Relaxed structures from a DFT study of SiH2(NHtBu)2 adsorbed on bare Ir(111)

They can include metastable forms and reference structures, such as a clean host or a free molecule. Learned potentials proposed many of the starting structures, and made any amorphous part.

A slab (C8H22Ir100N2Si), relaxed in r2SCAN+rVV10 with the first 50 atoms held:
133
Lattice="13.5546 0 0 -6.7773 11.7386 0 0 0 31" pbc="T T F"
Ir 0 1.565 5
Ir 2.711 1.565 5
Ir 5.422 1.565 5
Ir 8.133 1.565 5
Ir 10.844 1.565 5
Ir -1.355 3.913 5
Ir 1.355 3.913 5
Ir 4.066 3.913 5
Ir 6.777 3.913 5
Ir 9.488 3.913 5
Ir -2.711 6.261 5
Ir 0 6.261 5
Ir 2.711 6.261 5
Ir 5.422 6.261 5
Ir 8.133 6.261 5
Ir -4.066 8.608 5
Ir -1.355 8.608 5
Ir 1.355 8.608 5
Ir 4.066 8.608 5
Ir 6.777 8.608 5
Ir -5.422 10.956 5
Ir -2.711 10.956 5
Ir 0 10.956 5
Ir 2.711 10.956 5
Ir 5.422 10.956 5
Ir 1.355 0.783 7.213
Ir 4.066 0.783 7.213
Ir 6.777 0.783 7.213
Ir 9.488 0.783 7.213
Ir 12.199 0.783 7.213
Ir 0 3.13 7.213
Ir 2.711 3.13 7.213
Ir 5.422 3.13 7.213
Ir 8.133 3.13 7.213
Ir 10.844 3.13 7.213
Ir -1.355 5.478 7.213
Ir 1.355 5.478 7.213
Ir 4.066 5.478 7.213
Ir 6.777 5.478 7.213
Ir 9.488 5.478 7.213
Ir -2.711 7.826 7.213
Ir 0 7.826 7.213
Ir 2.711 7.826 7.213
Ir 5.422 7.826 7.213
Ir 8.133 7.826 7.213
Ir -4.066 10.174 7.213
Ir -1.355 10.174 7.213
Ir 1.355 10.174 7.213
Ir 4.066 10.174 7.213
Ir 6.777 10.174 7.213
Ir 0.013 0.003 9.43
Ir 2.7 0.009 9.413
Ir 5.413 0 9.396
Ir 8.13 0.001 9.385
Ir 10.849 -0.001 9.393
Ir -1.334 2.339 9.428
Ir 1.359 2.341 9.418
Ir 6.773 2.347 9.389
Ir 9.493 2.345 9.389
Ir 4.069 2.351 9.381
Ir -2.708 4.691 9.388
Ir 0.006 4.689 9.387
Ir 2.713 4.69 9.389
Ir 5.414 4.691 9.387
Ir 8.131 4.694 9.385
Ir -4.068 7.046 9.391
Ir -1.355 7.042 9.387
Ir 1.355 7.042 9.39
Ir 4.065 7.041 9.387
Ir 6.777 7.048 9.391
Ir -5.42 9.396 9.391
Ir -2.717 9.397 9.397
Ir -0.002 9.39 9.388
Ir 2.71 9.39 9.387
Ir 5.426 9.394 9.387
Ir 5.44 1.565 11.558
Ir 8.129 1.565 11.563
Ir 10.816 1.563 11.561
Ir -1.361 3.933 11.56
Ir 4.101 3.935 11.588
Ir 6.781 3.913 11.563
Ir 9.482 3.916 11.561
Ir 1.324 3.975 11.588
Ir 8.133 6.249 11.563
Ir -2.717 6.256 11.563
Ir -0.003 6.268 11.564
Ir 2.71 6.283 11.564
Ir 5.418 6.257 11.562
Ir -4.053 8.578 11.56
Ir -1.355 8.604 11.565
Ir 1.352 8.609 11.562
Ir 4.058 8.601 11.564
Ir 6.758 8.573 11.562
Ir -2.681 10.934 11.569
Ir 5.374 10.93 11.563
Ir 0.001 10.953 11.561
Ir 2.695 10.951 11.562
Ir -0.057 1.571 11.685
Ir 2.745 1.563 11.661
Ir -5.449 10.884 11.766
H 2.712 3.139 12.604
H -5.737 10.289 13.216
Si 1.835 0.571 13.533
N 0.34 1.547 13.883
H 11.05 1.666 13.867
H 0.588 2.532 13.996
H 5.38 11.147 14.015
H 5.221 0.497 14.237
H -1.725 3.098 14.562
C 11.614 2.04 14.736
H 3.769 2.46 14.661
H -3.968 10.705 14.828
N -4.151 11.7 14.923
C -0.674 1.228 14.962
C 5.783 11.482 14.981
H 6.66 10.878 15.222
C 5.056 0.152 15.262
H -1.633 10.8 15.264
H 10.957 1.952 15.604
C 3.573 2.111 15.678
H 5.016 11.289 15.734
C 3.679 0.592 15.762
H 5.848 0.561 15.893
H 2.592 2.468 15.996
C -0.057 1.644 16.3
H 4.32 2.567 16.329
H 0.174 2.712 16.309
H 0.852 1.077 16.491
H -0.767 1.447 17.105
C 3.49 0.12 17.206
H -3.251 10.768 17.259
H 2.531 0.449 17.609
H 4.285 0.517 17.841

A slab (C8H22Ir100N2Si), relaxed in r2SCAN+rVV10 with the first 50 atoms held:
133
Lattice="13.5546 0 0 -6.7773 11.7386 0 0 0 31" pbc="T T F"
Ir 0 1.565 5
Ir 2.711 1.565 5
Ir 5.422 1.565 5
Ir 8.133 1.565 5
Ir 10.844 1.565 5
Ir -1.355 3.913 5
Ir 1.355 3.913 5
Ir 4.066 3.913 5
Ir 6.777 3.913 5
Ir 9.488 3.913 5
Ir -2.711 6.261 5
Ir 0 6.261 5
Ir 2.711 6.261 5
Ir 5.422 6.261 5
Ir 8.133 6.261 5
Ir -4.066 8.608 5
Ir -1.355 8.608 5
Ir 1.355 8.608 5
Ir 4.066 8.608 5
Ir 6.777 8.608 5
Ir -5.422 10.956 5
Ir -2.711 10.956 5
Ir 0 10.956 5
Ir 2.711 10.956 5
Ir 5.422 10.956 5
Ir 1.355 0.783 7.213
Ir 4.066 0.783 7.213
Ir 6.777 0.783 7.213
Ir 9.488 0.783 7.213
Ir 12.199 0.783 7.213
Ir 0 3.13 7.213
Ir 2.711 3.13 7.213
Ir 5.422 3.13 7.213
Ir 8.133 3.13 7.213
Ir 10.844 3.13 7.213
Ir -1.355 5.478 7.213
Ir 1.355 5.478 7.213
Ir 4.066 5.478 7.213
Ir 6.777 5.478 7.213
Ir 9.488 5.478 7.213
Ir -2.711 7.826 7.213
Ir 0 7.826 7.213
Ir 2.711 7.826 7.213
Ir 5.422 7.826 7.213
Ir 8.133 7.826 7.213
Ir -4.066 10.174 7.213
Ir -1.355 10.174 7.213
Ir 1.355 10.174 7.213
Ir 4.066 10.174 7.213
Ir 6.777 10.174 7.213
Ir 0 0 9.397
Ir 2.708 -0.001 9.399
Ir 5.422 0.001 9.39
Ir 8.132 0.001 9.393
Ir 10.841 0.001 9.392
Ir -1.358 2.349 9.391
Ir 1.355 2.348 9.394
Ir 4.067 2.349 9.389
Ir 6.778 2.35 9.392
Ir 9.486 2.349 9.393
Ir -0.002 4.697 9.392
Ir 2.709 4.696 9.393
Ir 5.421 4.696 9.392
Ir 8.132 4.695 9.391
Ir 10.842 4.696 9.391
Ir -4.067 7.044 9.393
Ir -1.357 7.044 9.393
Ir 1.354 7.044 9.394
Ir 4.065 7.044 9.393
Ir 6.777 7.043 9.39
Ir -5.423 9.393 9.397
Ir -2.713 9.391 9.394
Ir 0 9.391 9.393
Ir 2.709 9.392 9.393
Ir 5.421 9.392 9.392
Ir -0.003 1.571 11.565
Ir 2.715 1.569 11.564
Ir 5.429 1.562 11.564
Ir 8.136 1.565 11.568
Ir 10.846 1.564 11.568
Ir -1.354 3.911 11.567
Ir 1.356 3.915 11.569
Ir 4.071 3.916 11.563
Ir 6.78 3.911 11.567
Ir 9.491 3.912 11.567
Ir -2.708 6.258 11.568
Ir 0.002 6.26 11.568
Ir 2.713 6.261 11.569
Ir 5.425 6.26 11.568
Ir 8.134 6.259 11.568
Ir -4.059 8.601 11.57
Ir -1.35 8.607 11.568
Ir 1.357 8.607 11.568
Ir 4.068 8.607 11.568
Ir 6.772 8.599 11.562
Ir -5.419 10.957 11.586
Ir -2.698 10.956 11.567
Ir 0.002 10.955 11.568
Ir 2.713 10.956 11.568
Ir 5.416 10.953 11.565
H -5.189 11.016 13.748
H 3.65 3.267 14.178
H -3.901 8.906 14.224
H 3.032 1.609 14.278
H 6.831 10.323 14.374
H 1.293 4.124 14.539
H 0.716 2.456 14.691
C -5.817 10.863 14.659
H 8.142 8.164 14.762
C 3.44 2.442 14.867
H 0.698 0.119 15.023
C -4.551 8.746 15.097
C 1.133 3.3 15.245
H 4.393 2.125 15.298
H -3.024 10.711 15.422
C -4.983 10.085 15.687
H -3.989 8.162 15.829
C 2.447 2.906 15.925
H 0.393 3.628 15.98
H 3.202 4.949 15.967
N -3.788 10.838 16.072
H 6.823 9.245 16.641
C 3.03 4.119 16.659
N 2.2 1.813 16.875
C 7.691 9.845 16.916
H 3.977 3.857 17.134
Si 3.125 0.398 17.189
H 4.589 0.651 17.21
H -6.226 10.787 17.334
H 2.341 4.462 17.435
H 1.551 2.084 17.601
H -5.299 9.319 17.688
H -4.14 11.729 18.529

A slab (C8H22Ir100N2Si), relaxed in r2SCAN+rVV10 with the first 50 atoms held:
133
Lattice="13.5546 0 0 -6.7773 11.7386 0 0 0 31" pbc="T T F"
Ir 0 1.565 5
Ir 2.711 1.565 5
Ir 5.422 1.565 5
Ir 8.133 1.565 5
Ir 10.844 1.565 5
Ir -1.355 3.913 5
Ir 1.355 3.913 5
Ir 4.066 3.913 5
Ir 6.777 3.913 5
Ir 9.488 3.913 5
Ir -2.711 6.261 5
Ir 0 6.261 5
Ir 2.711 6.261 5
Ir 5.422 6.261 5
Ir 8.133 6.261 5
Ir -4.066 8.608 5
Ir -1.355 8.608 5
Ir 1.355 8.608 5
Ir 4.066 8.608 5
Ir 6.777 8.608 5
Ir -5.422 10.956 5
Ir -2.711 10.956 5
Ir 0 10.956 5
Ir 2.711 10.956 5
Ir 5.422 10.956 5
Ir 1.355 0.783 7.213
Ir 4.066 0.783 7.213
Ir 6.777 0.783 7.213
Ir 9.488 0.783 7.213
Ir 12.199 0.783 7.213
Ir 0 3.13 7.213
Ir 2.711 3.13 7.213
Ir 5.422 3.13 7.213
Ir 8.133 3.13 7.213
Ir 10.844 3.13 7.213
Ir -1.355 5.478 7.213
Ir 1.355 5.478 7.213
Ir 4.066 5.478 7.213
Ir 6.777 5.478 7.213
Ir 9.488 5.478 7.213
Ir -2.711 7.826 7.213
Ir 0 7.826 7.213
Ir 2.711 7.826 7.213
Ir 5.422 7.826 7.213
Ir 8.133 7.826 7.213
Ir -4.066 10.174 7.213
Ir -1.355 10.174 7.213
Ir 1.355 10.174 7.213
Ir 4.066 10.174 7.213
Ir 6.777 10.174 7.213
Ir -0.001 0 9.385
Ir 8.132 0.005 9.394
Ir 10.842 0.007 9.39
Ir 1.35 2.346 9.383
Ir 4.066 2.346 9.388
Ir 6.782 2.348 9.387
Ir -1.363 2.368 9.424
Ir 9.493 2.357 9.397
Ir -2.714 4.702 9.428
Ir -0.02 4.692 9.418
Ir 2.707 4.691 9.389
Ir 5.429 4.692 9.389
Ir 8.149 4.692 9.407
Ir -4.06 7.033 9.397
Ir -1.359 7.041 9.397
Ir 1.345 7.038 9.393
Ir 4.067 7.043 9.38
Ir 6.787 7.037 9.397
Ir -5.417 9.386 9.391
Ir -2.71 9.384 9.389
Ir -0.004 9.385 9.386
Ir 2.71 9.39 9.385
Ir 5.42 9.389 9.383
Ir -4.067 11.736 9.389
Ir -1.356 11.737 9.389
Ir 0.006 1.536 11.557
Ir 8.112 1.53 11.565
Ir 10.841 1.519 11.56
Ir 2.716 1.556 11.559
Ir 5.414 1.56 11.564
Ir 1.378 3.908 11.554
Ir 4.066 3.909 11.561
Ir 6.738 3.907 11.561
Ir 0.048 6.273 11.557
Ir 2.723 6.265 11.561
Ir 5.413 6.26 11.561
Ir 8.097 6.277 11.565
Ir -4.101 8.641 11.558
Ir -1.339 8.64 11.605
Ir 1.367 8.613 11.563
Ir 4.065 8.605 11.56
Ir 6.768 8.609 11.563
Ir -0.007 10.947 11.563
Ir 2.71 10.945 11.566
Ir 5.418 10.945 11.562
Ir -5.426 10.958 11.564
Ir -2.714 10.966 11.564
Ir -1.31 3.884 11.68
Ir -2.709 6.3 11.717
Ir 9.427 3.86 11.761
H -2.072 7.463 12.812
H 9.034 3.334 13.215
Si 10.485 4.975 13.55
H 1.206 3.729 13.791
N -1.631 3.913 13.888
H 11.639 2.941 14.007
H 0.197 5.991 13.993
H 7.41 6.154 14.051
H -4.294 7.886 14.054
H 0.427 2.309 14.51
C 0.663 3.363 14.678
C -0.58 4.199 14.942
C -0.227 5.677 14.957
N 9.846 5.372 15.078
C 7.481 6.109 15.145
C -4.209 7.785 15.141
H -1.095 6.301 15.176
H -3.174 7.988 15.423
H 1.354 3.442 15.519
H 7.162 5.111 15.456
H 6.783 6.846 15.549
C 8.911 6.397 15.599
H -4.853 8.544 15.588
H 9.897 4.59 15.72
H 0.535 5.861 15.716
H -1.525 2.75 16.274
C -1.148 3.776 16.305
H -1.94 4.446 16.635
H -0.354 3.813 17.053
C 8.993 6.325 17.125
H 8.702 5.333 17.483
H -3.546 6.537 17.466
H 8.318 7.054 17.575

A slab (C8H22Ir100N2Si), relaxed in r2SCAN+rVV10 with the first 50 atoms held:
133
Lattice="13.5546 0 0 -6.7773 11.7386 0 0 0 31" pbc="T T F"
Ir 0 1.565 5
Ir 2.711 1.565 5
Ir 5.422 1.565 5
Ir 8.133 1.565 5
Ir 10.844 1.565 5
Ir -1.355 3.913 5
Ir 1.355 3.913 5
Ir 4.066 3.913 5
Ir 6.777 3.913 5
Ir 9.488 3.913 5
Ir -2.711 6.261 5
Ir 0 6.261 5
Ir 2.711 6.261 5
Ir 5.422 6.261 5
Ir 8.133 6.261 5
Ir -4.066 8.608 5
Ir -1.355 8.608 5
Ir 1.355 8.608 5
Ir 4.066 8.608 5
Ir 6.777 8.608 5
Ir -5.422 10.956 5
Ir -2.711 10.956 5
Ir 0 10.956 5
Ir 2.711 10.956 5
Ir 5.422 10.956 5
Ir 1.355 0.783 7.213
Ir 4.066 0.783 7.213
Ir 6.777 0.783 7.213
Ir 9.488 0.783 7.213
Ir 12.199 0.783 7.213
Ir 0 3.13 7.213
Ir 2.711 3.13 7.213
Ir 5.422 3.13 7.213
Ir 8.133 3.13 7.213
Ir 10.844 3.13 7.213
Ir -1.355 5.478 7.213
Ir 1.355 5.478 7.213
Ir 4.066 5.478 7.213
Ir 6.777 5.478 7.213
Ir 9.488 5.478 7.213
Ir -2.711 7.826 7.213
Ir 0 7.826 7.213
Ir 2.711 7.826 7.213
Ir 5.422 7.826 7.213
Ir 8.133 7.826 7.213
Ir -4.066 10.174 7.213
Ir -1.355 10.174 7.213
Ir 1.355 10.174 7.213
Ir 4.066 10.174 7.213
Ir 6.777 10.174 7.213
Ir -0.007 0.024 9.422
Ir 2.708 0.006 9.394
Ir 5.422 0 9.389
Ir 8.136 0.002 9.389
Ir 10.846 0.01 9.4
Ir -1.353 2.347 9.433
Ir 4.061 2.349 9.391
Ir 6.783 2.346 9.391
Ir 9.494 2.349 9.399
Ir 1.343 2.355 9.425
Ir 0.002 4.679 9.415
Ir 2.712 4.695 9.387
Ir 5.415 4.693 9.392
Ir 8.139 4.689 9.4
Ir 10.838 4.696 9.376
Ir -4.064 7.037 9.387
Ir -1.351 7.035 9.394
Ir 1.353 7.033 9.392
Ir 4.064 7.04 9.39
Ir 6.777 7.041 9.384
Ir -5.423 9.395 9.389
Ir -2.71 9.387 9.386
Ir 0.001 9.39 9.388
Ir 2.713 9.397 9.39
Ir 5.423 9.403 9.393
Ir 2.745 1.519 11.558
Ir 5.432 1.559 11.563
Ir 8.114 1.561 11.56
Ir -1.391 3.926 11.624
Ir 4.096 3.92 11.595
Ir 6.77 3.913 11.564
Ir 9.484 3.923 11.56
Ir -2.716 6.26 11.559
Ir 0.004 6.301 11.572
Ir 2.72 6.299 11.561
Ir 5.433 6.268 11.562
Ir 8.13 6.262 11.565
Ir -4.062 8.598 11.562
Ir -1.357 8.608 11.562
Ir 1.356 8.608 11.566
Ir 4.069 8.607 11.567
Ir 6.777 8.594 11.561
Ir -5.41 10.928 11.56
Ir -2.7 10.943 11.561
Ir 2.699 10.937 11.563
Ir 5.412 10.928 11.561
Ir -0.003 10.952 11.562
Ir 0.015 1.513 11.688
Ir 10.802 1.544 11.651
Ir 1.387 3.936 11.724
H 2.677 3.954 12.833
H 10.639 1.527 13.236
Si -0.07 3.635 13.51
H -5.526 11.096 13.833
H 2.627 1.447 13.929
N -0.124 1.851 13.873
H 12.463 1.555 14.011
H -2.009 6.379 14.159
H 10.887 4.017 14.605
H 6.427 11.027 14.594
C -6.106 11.395 14.722
H 0.692 5.34 14.83
C 0.714 1.163 14.928
C 2.147 1.665 14.896
N -0.025 4.624 14.908
H 2.209 2.74 15.076
H -0.794 7.195 15.148
C -1.623 6.482 15.179
C -2.329 4.14 15.639
H -5.653 10.889 15.577
H 2.729 1.15 15.662
C -1.167 5.125 15.718
H -2.416 6.902 15.802
H 11.494 3.163 16.044
H 10.381 4.521 16.216
H 12.614 1.123 16.34
C 0.089 1.485 16.288
H 0.104 2.558 16.469
H 0.659 0.989 17.076
C -0.696 5.287 17.164
H 0.151 5.975 17.215
H -0.385 4.331 17.588
H -1.499 5.693 17.783

A slab (C8H22Ir100N2Si), relaxed in r2SCAN+rVV10 with the first 50 atoms held:
133
Lattice="13.5546 0 0 -6.7773 11.7386 0 0 0 31" pbc="T T F"
Ir 0 1.565 5
Ir 2.711 1.565 5
Ir 5.422 1.565 5
Ir 8.133 1.565 5
Ir 10.844 1.565 5
Ir -1.355 3.913 5
Ir 1.355 3.913 5
Ir 4.066 3.913 5
Ir 6.777 3.913 5
Ir 9.488 3.913 5
Ir -2.711 6.261 5
Ir 0 6.261 5
Ir 2.711 6.261 5
Ir 5.422 6.261 5
Ir 8.133 6.261 5
Ir -4.066 8.608 5
Ir -1.355 8.608 5
Ir 1.355 8.608 5
Ir 4.066 8.608 5
Ir 6.777 8.608 5
Ir -5.422 10.956 5
Ir -2.711 10.956 5
Ir 0 10.956 5
Ir 2.711 10.956 5
Ir 5.422 10.956 5
Ir 1.355 0.783 7.213
Ir 4.066 0.783 7.213
Ir 6.777 0.783 7.213
Ir 9.488 0.783 7.213
Ir 12.199 0.783 7.213
Ir 0 3.13 7.213
Ir 2.711 3.13 7.213
Ir 5.422 3.13 7.213
Ir 8.133 3.13 7.213
Ir 10.844 3.13 7.213
Ir -1.355 5.478 7.213
Ir 1.355 5.478 7.213
Ir 4.066 5.478 7.213
Ir 6.777 5.478 7.213
Ir 9.488 5.478 7.213
Ir -2.711 7.826 7.213
Ir 0 7.826 7.213
Ir 2.711 7.826 7.213
Ir 5.422 7.826 7.213
Ir 8.133 7.826 7.213
Ir -4.066 10.174 7.213
Ir -1.355 10.174 7.213
Ir 1.355 10.174 7.213
Ir 4.066 10.174 7.213
Ir 6.777 10.174 7.213
Ir 4.067 2.344 9.384
Ir 6.779 2.346 9.388
Ir 9.489 2.348 9.386
Ir -1.353 2.353 9.386
Ir 1.354 2.352 9.388
Ir -2.709 4.702 9.386
Ir -0.003 4.717 9.423
Ir 2.709 4.7 9.394
Ir 5.423 4.695 9.388
Ir 8.132 4.696 9.389
Ir -4.063 7.047 9.392
Ir -1.351 7.045 9.42
Ir 1.346 7.049 9.422
Ir 4.062 7.045 9.392
Ir 6.779 7.043 9.387
Ir -5.417 9.386 9.391
Ir -2.714 9.39 9.386
Ir 0.003 9.376 9.415
Ir 2.713 9.39 9.388
Ir 5.415 9.389 9.393
Ir -6.777 11.736 9.387
Ir -4.064 11.733 9.388
Ir -1.352 11.729 9.395
Ir 1.353 11.729 9.395
Ir 4.065 11.734 9.389
Ir -0.002 1.555 11.56
Ir 2.713 1.558 11.562
Ir 5.422 1.567 11.563
Ir 8.134 1.569 11.566
Ir 10.847 1.564 11.565
Ir -1.371 3.895 11.563
Ir 1.365 3.886 11.56
Ir 4.077 3.9 11.561
Ir 6.777 3.908 11.563
Ir 9.483 3.905 11.564
Ir -2.75 6.2 11.586
Ir 2.746 6.213 11.558
Ir 8.114 6.248 11.565
Ir 5.433 6.252 11.563
Ir -4.104 8.624 11.584
Ir 4.1 8.617 11.594
Ir 6.773 8.605 11.558
Ir -5.422 10.96 11.563
Ir -2.719 10.974 11.561
Ir 0.003 10.998 11.573
Ir 2.725 10.997 11.561
Ir 5.431 10.967 11.563
Ir 0.018 6.205 11.688
Ir -1.364 8.638 11.665
Ir 1.393 8.628 11.715
H -2.714 7.839 12.605
H 2.687 8.64 12.825
Si -0.01 8.353 13.53
H 1.172 4.037 13.858
N -0.138 6.567 13.882
H 2.591 6.096 13.958
H -1.114 6.298 14.02
H -1.64 11.313 14.242
H -0.438 4.008 14.596
C 0.591 4.35 14.739
H -2.601 9.074 14.691
H 0.904 9.99 14.819
C 0.669 5.855 14.946
C 2.115 6.32 14.924
N 0.13 9.34 14.922
H 2.204 7.391 15.115
H 6.431 0.236 15.249
C -1.246 11.352 15.262
H 1.018 3.834 15.601
H 2.679 5.784 15.689
C -2.194 9.091 15.706
C -0.931 9.944 15.77
H 4.788 0.099 15.899
H -2.009 8.067 16.034
H -1.005 5.867 16.337
C 0.037 6.196 16.299
H -2.959 9.517 16.357
H 0.083 7.268 16.48
H 0.58 5.683 17.094
C -0.412 10.027 17.207
H 0.516 10.603 17.244
H -0.212 9.035 17.615
H -1.144 10.522 17.847

A slab (C8H22Ir100N2Si), relaxed in rev-vdW-DF2 with the first 50 atoms held:
133
Lattice="13.6427 0 0 -6.8213 11.8149 0 0 0 31.2015" pbc="T T F"
Ir 0 1.575 5.032
Ir 2.729 1.575 5.032
Ir 5.457 1.575 5.032
Ir 8.186 1.575 5.032
Ir 10.914 1.575 5.032
Ir -1.364 3.938 5.032
Ir 1.364 3.938 5.032
Ir 4.092 3.938 5.032
Ir 6.821 3.938 5.032
Ir 9.55 3.938 5.032
Ir -2.729 6.302 5.032
Ir 0 6.302 5.032
Ir 2.729 6.302 5.032
Ir 5.457 6.302 5.032
Ir 8.186 6.302 5.032
Ir -4.092 8.664 5.032
Ir -1.364 8.664 5.032
Ir 1.364 8.664 5.032
Ir 4.092 8.664 5.032
Ir 6.821 8.664 5.032
Ir -5.457 11.027 5.032
Ir -2.729 11.027 5.032
Ir 0 11.027 5.032
Ir 2.729 11.027 5.032
Ir 5.457 11.027 5.032
Ir 1.364 0.788 7.26
Ir 4.092 0.788 7.26
Ir 6.821 0.788 7.26
Ir 9.55 0.788 7.26
Ir 12.278 0.788 7.26
Ir 0 3.15 7.26
Ir 2.729 3.15 7.26
Ir 5.457 3.15 7.26
Ir 8.186 3.15 7.26
Ir 10.914 3.15 7.26
Ir -1.364 5.514 7.26
Ir 1.364 5.514 7.26
Ir 4.092 5.514 7.26
Ir 6.821 5.514 7.26
Ir 9.55 5.514 7.26
Ir -2.729 7.877 7.26
Ir 0 7.877 7.26
Ir 2.729 7.877 7.26
Ir 5.457 7.877 7.26
Ir 8.186 7.877 7.26
Ir -4.092 10.24 7.26
Ir -1.364 10.24 7.26
Ir 1.364 10.24 7.26
Ir 4.092 10.24 7.26
Ir 6.821 10.24 7.26
Ir 0.001 0 9.448
Ir 10.913 0 9.447
Ir -1.365 2.362 9.447
Ir -0.001 4.724 9.444
Ir 8.184 4.721 9.443
Ir 10.912 4.725 9.446
Ir 1.363 7.089 9.446
Ir 6.821 7.088 9.447
Ir -5.456 9.454 9.447
Ir 2.728 9.452 9.446
Ir 5.455 9.452 9.448
Ir 5.447 0.008 9.493
Ir 8.179 0.004 9.451
Ir 1.369 2.358 9.454
Ir 4.102 2.356 9.46
Ir 6.814 2.361 9.461
Ir 9.545 2.363 9.452
Ir 2.733 4.721 9.454
Ir 5.459 4.719 9.452
Ir -4.094 7.093 9.45
Ir -1.367 7.094 9.452
Ir 4.092 7.087 9.452
Ir -2.729 9.468 9.476
Ir -0.003 9.46 9.455
Ir -4.079 11.81 9.478
Ir -0.006 1.574 11.64
Ir 2.701 1.593 11.64
Ir 8.224 1.564 11.633
Ir 10.917 1.576 11.639
Ir -1.366 3.938 11.638
Ir 1.353 3.941 11.637
Ir 9.558 3.939 11.637
Ir 4.065 3.963 11.636
Ir -2.73 6.29 11.637
Ir 0.001 6.293 11.637
Ir 2.726 6.306 11.638
Ir 5.454 6.315 11.639
Ir 8.177 6.289 11.638
Ir -4.114 8.641 11.631
Ir -1.353 8.639 11.635
Ir 1.37 8.657 11.637
Ir 4.092 8.664 11.639
Ir 6.813 8.662 11.637
Ir -5.488 11.022 11.637
Ir 0.036 11.008 11.645
Ir 2.733 11.022 11.639
Ir 5.456 11.026 11.64
Ir 6.838 3.973 11.673
Ir 5.443 1.556 11.833
Ir -2.743 10.991 11.781
H 6.168 2.795 12.854
H -4.034 8.687 13.881
H -1.532 8.665 13.882
Si 5.297 0.727 14.031
H 4.205 4.097 14.02
N -2.784 11.206 13.993
H -3.714 11.64 14.081
H 2.589 2.11 14.157
H 6.543 0.046 14.5
C -4.035 9.236 14.849
C -1.533 9.189 14.863
H -0.594 9.751 14.949
H -4.946 9.855 14.879
C -2.767 10.068 15.016
C 4.249 4.144 15.127
C 2.593 2.269 15.253
N 5.006 1.793 15.369
H 5.257 4.496 15.397
H 3.51 4.895 15.448
H 1.815 3.02 15.455
H -1.547 8.402 15.632
H -4.097 8.474 15.64
C 3.957 2.766 15.734
H 2.301 1.332 15.751
H 5.883 2.013 15.848
C -2.776 10.675 16.431
H -3.657 11.315 16.584
H -1.879 11.275 16.624
H -2.82 9.858 17.165
C 3.948 2.882 17.267
H 4.921 3.246 17.633
H 3.177 3.594 17.596
H 3.747 1.905 17.729

A slab (C8H22Ir100N2Si), relaxed in vdW-DF2 with the first 50 atoms held:
133
Lattice="14.0913 0 0 -7.0457 12.2034 0 0 0 32.2276" pbc="T T F"
Ir 0 1.627 5.198
Ir 2.818 1.627 5.198
Ir 5.637 1.627 5.198
Ir 8.455 1.627 5.198
Ir 11.273 1.627 5.198
Ir -1.409 4.068 5.198
Ir 1.409 4.068 5.198
Ir 4.227 4.068 5.198
Ir 7.045 4.068 5.198
Ir 9.864 4.068 5.198
Ir -2.818 6.509 5.198
Ir 0 6.509 5.198
Ir 2.818 6.509 5.198
Ir 5.637 6.509 5.198
Ir 8.455 6.509 5.198
Ir -4.227 8.949 5.198
Ir -1.409 8.949 5.198
Ir 1.409 8.949 5.198
Ir 4.227 8.949 5.198
Ir 7.045 8.949 5.198
Ir -5.637 11.39 5.198
Ir -2.818 11.39 5.198
Ir 0 11.39 5.198
Ir 2.818 11.39 5.198
Ir 5.637 11.39 5.198
Ir 1.409 0.814 7.499
Ir 4.227 0.814 7.499
Ir 7.045 0.814 7.499
Ir 9.864 0.814 7.499
Ir 12.682 0.814 7.499
Ir 0 3.254 7.499
Ir 2.818 3.254 7.499
Ir 5.637 3.254 7.499
Ir 8.455 3.254 7.499
Ir 11.273 3.254 7.499
Ir -1.409 5.695 7.499
Ir 1.409 5.695 7.499
Ir 4.227 5.695 7.499
Ir 7.045 5.695 7.499
Ir 9.864 5.695 7.499
Ir -2.818 8.136 7.499
Ir 0 8.136 7.499
Ir 2.818 8.136 7.499
Ir 5.637 8.136 7.499
Ir 8.455 8.136 7.499
Ir -4.227 10.577 7.499
Ir -1.409 10.577 7.499
Ir 1.409 10.577 7.499
Ir 4.227 10.577 7.499
Ir 7.045 10.577 7.499
Ir 2.818 0.004 9.757
Ir 5.634 0.01 9.775
Ir 8.449 0.004 9.757
Ir 11.27 0.002 9.756
Ir 14.087 0.003 9.755
Ir 1.406 2.444 9.752
Ir 4.233 2.437 9.778
Ir 7.034 2.438 9.778
Ir 9.859 2.443 9.756
Ir 12.678 2.443 9.755
Ir -0.004 4.884 9.756
Ir 2.816 4.882 9.755
Ir 5.633 4.88 9.757
Ir 8.45 4.882 9.754
Ir 11.27 4.884 9.756
Ir -1.414 7.323 9.756
Ir 1.405 7.324 9.754
Ir 4.224 7.324 9.756
Ir 7.042 7.324 9.756
Ir 9.861 7.324 9.754
Ir -2.821 9.767 9.754
Ir -0.004 9.766 9.755
Ir 2.815 9.765 9.756
Ir 5.633 9.765 9.759
Ir 8.451 9.765 9.756
Ir -0.002 1.629 12.024
Ir 2.789 1.629 12.016
Ir 8.479 1.627 12.02
Ir 11.273 1.629 12.024
Ir -1.41 4.069 12.024
Ir 1.407 4.068 12.025
Ir 4.215 4.092 12.02
Ir 7.057 4.093 12.022
Ir 9.865 4.069 12.026
Ir -2.819 6.51 12.024
Ir -0.001 6.509 12.023
Ir 2.816 6.51 12.024
Ir 5.635 6.515 12.025
Ir 8.456 6.512 12.025
Ir -4.23 8.947 12.025
Ir -1.409 8.947 12.025
Ir 1.409 8.948 12.024
Ir 4.227 8.95 12.024
Ir 7.045 8.95 12.025
Ir -5.642 11.389 12.027
Ir -2.832 11.369 12.019
Ir 0.014 11.369 12.018
Ir 2.821 11.389 12.025
Ir 5.636 11.39 12.024
Ir 5.639 1.627 12.111
H 5.628 1.77 13.876
H 3.547 0.566 14.625
H 4.203 3.81 15.029
H 6.609 4.722 15.016
H -3.418 10.035 15.142
Si 5.697 1.134 15.336
H 6.815 0.173 15.372
H -5.411 11.629 15.389
N 4.103 0.526 15.475
C 4.196 3.902 16.12
C 6.552 4.827 16.102
C -3.08 10.316 16.143
H -1.991 10.22 16.17
H 6.186 5.832 16.328
N 6.178 2.394 16.392
H 3.807 4.894 16.36
C -5.058 11.884 16.393
H 3.511 3.154 16.521
H 7.564 4.735 16.507
C -3.518 11.766 16.478
H 1.665 0.699 16.622
H 7.166 2.35 16.634
C 5.615 3.752 16.709
H -3.504 9.607 16.86
H -5.532 11.198 17.1
C -3.038 12.147 17.896
H -1.949 12.089 17.982
H 3.7 0.959 18.153
C 5.566 3.901 18.25
H 5.2 4.893 18.527
H -3.465 11.459 18.629
H 4.903 3.151 18.687
H 6.561 3.772 18.682
